Relaxed structures: Fm-3m Au(111) on Pnma GeSe(100)

9 cells of Au(111) on 4 of GeSe(100), with [1-10] along [021]; the film is strained by +4.8% and +0.2% in the plane and −3.3% along its normal. The learned potential PET-MAD placed the film on the substrate, for up to three pairs of terminations. DFT then relaxed up to 6 Å on each side of the interface, with the rest of the substrate held and the rest of the film rigid, and the same atoms of each slab alone.

The interface (Au45Ge40Se40), relaxed in r2SCAN+rVV10:
125
Lattice="7.5709 4.5711 0 -7.5709 4.5711 0 0 0 50.4" pbc="T T F"
Ge -0.952 2.819 6.976
Ge 2.833 2.819 6.976
Ge -0.952 7.391 6.976
Ge 2.833 7.391 6.976
Se -6.628 4.536 7.188
Se -2.842 4.536 7.188
Se 0.943 4.536 7.188
Se 4.729 4.536 7.188
Se -0.948 2.262 9.449
Se 2.837 2.262 9.449
Se -0.948 6.833 9.449
Se 2.837 6.833 9.449
Ge -6.627 5.123 9.665
Ge -2.841 5.123 9.665
Ge 0.944 5.123 9.665
Ge 4.729 5.123 9.665
Ge -4.732 4.04 12.492
Ge -0.946 4.04 12.492
Ge 2.839 4.04 12.492
Ge 6.625 4.04 12.492
Se -2.839 2.337 12.76
Se 0.946 2.337 12.76
Se -2.839 6.908 12.76
Se 0.946 6.908 12.76
Se -4.732 4.623 14.989
Se -0.946 4.623 14.989
Se 2.839 4.623 14.989
Se 6.625 4.623 14.989
Ge -2.839 1.754 15.256
Ge 0.946 1.754 15.256
Ge -2.839 6.325 15.256
Ge 0.946 6.325 15.256
Ge -0.946 2.817 17.945
Ge 2.839 2.817 17.945
Ge -0.946 7.388 17.945
Ge 2.839 7.388 17.945
Se -6.625 4.519 18.212
Se -2.839 4.519 18.212
Se 0.946 4.519 18.212
Se 4.732 4.519 18.212
Se -0.946 2.234 20.441
Se 2.839 2.234 20.441
Se -0.946 6.805 20.441
Se 2.839 6.805 20.441
Ge -6.625 5.103 20.709
Ge -2.839 5.103 20.709
Ge 0.946 5.103 20.709
Ge 4.732 5.103 20.709
Ge -4.732 4.04 23.397
Ge -0.946 4.04 23.397
Ge 2.839 4.04 23.397
Ge 6.625 4.04 23.397
Se -2.839 2.337 23.664
Se 0.946 2.337 23.664
Se -2.839 6.908 23.664
Se 0.946 6.908 23.664
Se -4.732 4.623 25.893
Se -0.946 4.623 25.893
Se 2.839 4.623 25.893
Se 6.625 4.623 25.893
Ge -2.839 1.754 26.161
Ge 0.946 1.754 26.161
Ge -2.839 6.325 26.161
Ge 0.946 6.325 26.161
Ge -0.892 2.851 28.808
Ge -1 7.415 28.817
Ge 2.836 7.414 28.837
Ge 2.836 2.841 28.88
Se -6.652 4.506 29.096
Se -2.816 4.509 29.092
Se 0.979 4.541 29.132
Se 4.699 4.537 29.142
Se -0.87 2.31 31.348
Se -1.017 6.865 31.352
Se 2.837 6.962 31.425
Se 2.836 2.125 31.462
Ge -6.684 5.056 31.661
Ge -2.786 5.056 31.654
Ge 0.949 5.249 31.734
Ge 4.739 5.271 31.726
Au -2.357 4.298 34.129
Au 0.361 8.86 34.127
Au 0.093 2.705 34.243
Au 2.78 4.188 34.246
Au 5.264 5.646 34.245
Au 0.318 5.666 34.239
Au 2.787 7.247 34.22
Au -2.127 7.277 34.244
Au -4.785 5.904 34.272
Au -0.522 1.129 36.507
Au -3.011 2.708 36.47
Au 1.939 2.721 36.537
Au -5.52 4.24 36.482
Au -0.569 4.24 36.514
Au 4.531 4.177 36.54
Au -3.023 5.764 36.513
Au 2.044 5.751 36.531
Au -0.431 7.288 36.484
Au 1.244 1.175 38.777
Au -1.28 2.698 38.777
Au 3.768 2.698 38.777
Au -3.803 4.222 38.777
Au 1.244 4.222 38.777
Au 6.291 4.222 38.777
Au -1.28 5.746 38.777
Au 3.768 5.746 38.777
Au 1.244 7.269 38.777
Au 0.421 2.695 41.064
Au -2.102 4.218 41.064
Au 2.945 4.218 41.064
Au -4.626 5.742 41.064
Au 0.421 5.742 41.064
Au 5.469 5.742 41.064
Au -2.102 7.266 41.064
Au 2.945 7.266 41.064
Au 0.421 8.79 41.064
Au -0.402 1.171 43.398
Au -2.926 2.695 43.398
Au 2.121 2.695 43.398
Au -5.45 4.218 43.398
Au -0.402 4.218 43.398
Au 4.645 4.218 43.398
Au -2.926 5.742 43.398
Au 2.121 5.742 43.398
Au -0.402 7.266 43.398

The strained slab of Fm-3m Au(111) alone (Au45), relaxed in r2SCAN+rVV10:
45
Lattice="7.5709 4.5711 0 -7.5709 4.5711 0 0 0 22.4" pbc="T T F"
Au 0.203 2.681 6.654
Au -2.325 4.201 6.654
Au 2.73 4.202 6.654
Au -4.845 5.728 6.654
Au 0.202 5.721 6.654
Au 5.251 5.728 6.654
Au -2.318 7.248 6.654
Au 2.723 7.248 6.654
Au 0.203 8.775 6.654
Au -0.549 1.155 8.936
Au -3.076 2.677 8.937
Au 1.974 2.679 8.936
Au -5.597 4.202 8.936
Au -0.552 4.201 8.937
Au 4.499 4.202 8.936
Au -3.074 5.726 8.936
Au 1.973 5.724 8.936
Au -0.548 7.248 8.935
Au 1.201 1.153 11.199
Au -1.323 2.677 11.199
Au 3.724 2.677 11.199
Au -3.846 4.201 11.199
Au 1.201 4.201 11.199
Au 6.248 4.201 11.199
Au -1.323 5.724 11.199
Au 3.724 5.724 11.199
Au 1.201 7.248 11.199
Au 0.378 2.673 13.486
Au -2.145 4.197 13.486
Au 2.902 4.197 13.486
Au -4.669 5.721 13.486
Au 0.378 5.721 13.486
Au 5.426 5.721 13.486
Au -2.145 7.245 13.486
Au 2.902 7.245 13.486
Au 0.378 8.768 13.486
Au -0.445 1.15 15.82
Au -2.969 2.673 15.82
Au 2.078 2.673 15.82
Au -5.493 4.197 15.82
Au -0.445 4.197 15.82
Au 4.602 4.197 15.82
Au -2.969 5.721 15.82
Au 2.078 5.721 15.82
Au -0.445 7.245 15.82
